Relaxed structures from a DFT study of these cases:
- an NbOI2-type monolayer of NbOI2 in its polar form
- an NbOI2-type monolayer of NbOI2 at the transition state of uniform polarization reversal

They can include metastable forms, forms that only their symmetry keeps from distorting, and reference structures, such as a clean host or a free molecule. Many lattices were held, and may come from another functional.

A free-standing sheet (4 I, 2 Nb and 2 O atoms), relaxed in r2SCAN+rVV10 with the lattice free:
8
Lattice="3.8938 0 0 0 7.5112 0 0 0 19" pbc="T T F"
I 0.022 0 7.202
I 0.003 3.756 7.618
Nb 0.141 1.559 9.5
O 1.98 1.59 9.5
O 1.98 5.921 9.5
Nb 0.141 5.952 9.5
I 0.003 3.756 11.382
I 0.022 0 11.798

A free-standing sheet (4 I, 2 Nb and 2 O atoms), relaxed in r2SCAN+rVV10:
8
Lattice="3.8938 0 0 0 7.5112 0 0 0 19" pbc="T T F"
I 0.05 0 7.201
I 0.05 3.756 7.615
Nb 0.05 1.559 9.5
O 1.996 1.589 9.5
O 1.996 5.922 9.5
Nb 0.05 5.952 9.5
I 0.05 3.756 11.385
I 0.05 0 11.799

A free-standing sheet (4 I, 2 Nb and 2 O atoms), relaxed in r2SCAN+rVV10:
8
Lattice="3.8938 0 0 0 7.5112 0 0 0 19" pbc="T T F"
I 0.022 0 7.235
I 0.003 3.755 7.651
Nb 0.14 1.559 9.533
O 1.98 1.591 9.533
O 1.98 5.921 9.532
Nb 0.14 5.952 9.533
I 0.003 3.756 11.414
I 0.022 0 11.831

A free-standing sheet (4 I, 2 Nb and 2 O atoms), relaxed in r2SCAN+rVV10:
8
Lattice="3.8938 0 0 0 7.5112 0 0 0 19" pbc="T T F"
I 0.05 0 7.2
I 0.05 3.756 7.62
O 1.996 1.581 9.5
Nb 3.841 1.558 9.5
O 1.997 5.93 9.5
Nb 0.152 5.954 9.5
I 0.05 3.756 11.38
I 0.05 0 11.8

A free-standing sheet (4 I, 2 Nb and 2 O atoms), relaxed in r2SCAN+rVV10 while held at one point of the path of reversal:
8
Lattice="3.8938 0 0 0 7.5112 0 0 0 19" pbc="T T F"
I 0.05 0 7.233
I 0.049 3.756 7.653
O 1.997 1.581 9.533
Nb 3.841 1.557 9.533
O 1.997 5.931 9.533
Nb 0.152 5.954 9.533
I 0.049 3.756 11.413
I 0.05 0 11.833

A free-standing sheet (4 I, 2 Nb and 2 O atoms), relaxed in PBEsol with the lattice free:
8
Lattice="3.8598 0 0 0 7.4664 0 0 0 19" pbc="T T F"
I 0.038 0 7.223
I 0.03 3.733 7.636
Nb 0.083 1.555 9.5
O 1.974 1.593 9.5
Nb 0.083 5.911 9.5
O 1.974 5.873 9.5
I 0.03 3.733 11.364
I 0.038 0 11.777

A free-standing sheet (4 I, 2 Nb and 2 O atoms), relaxed in PBEsol:
8
Lattice="3.8598 0 0 0 7.4664 0 0 0 19" pbc="T T F"
I 0.046 0 7.256
I 0.044 3.733 7.668
Nb 0.083 1.555 9.533
O 1.98 1.592 9.533
Nb 0.033 5.911 9.533
O 1.976 5.875 9.533
I 0.044 3.733 11.397
I 0.046 0 11.81

A free-standing sheet (4 I, 2 Nb and 2 O atoms), relaxed in PBEsol:
8
Lattice="3.8598 0 0 0 7.4664 0 0 0 19" pbc="T T F"
I 0.049 0 7.223
I 0.049 3.733 7.636
Nb 0.017 1.555 9.5
O 1.977 1.592 9.5
Nb 0.081 5.911 9.5
O 1.981 5.875 9.5
I 0.049 3.733 11.364
I 0.049 0 11.777

A free-standing sheet (4 I, 2 Nb and 2 O atoms), relaxed in PBEsol while held at one point of the path of reversal:
8
Lattice="3.8598 0 0 0 7.4664 0 0 0 19" pbc="T T F"
I 0.049 0 7.255
I 0.05 3.733 7.669
Nb 0.081 1.555 9.533
O 1.981 1.592 9.533
Nb 0.017 5.911 9.533
O 1.976 5.874 9.533
I 0.05 3.733 11.397
I 0.049 0 11.81

A free-standing sheet (4 I, 2 Nb and 2 O atoms), relaxed in LDA with the lattice free:
8
Lattice="3.8337 0 0 0 7.4022 0 0 0 19" pbc="T T F"
I 0.049 0 7.233
I 0.049 3.701 7.643
Nb 0.049 1.543 9.5
O 1.966 1.583 9.5
O 1.966 5.819 9.5
Nb 0.049 5.859 9.5
I 0.049 3.701 11.357
I 0.049 0 11.767

A free-standing sheet (4 I, 2 Nb and 2 O atoms), relaxed in LDA:
8
Lattice="3.8337 0 0 0 7.4022 0 0 0 19" pbc="T T F"
I 0.049 0 7.233
I 0.049 3.701 7.643
Nb 0.049 1.543 9.5
O 1.966 1.583 9.5
O 1.966 5.819 9.5
Nb 0.049 5.859 9.5
I 0.049 3.701 11.357
I 0.049 0 11.767
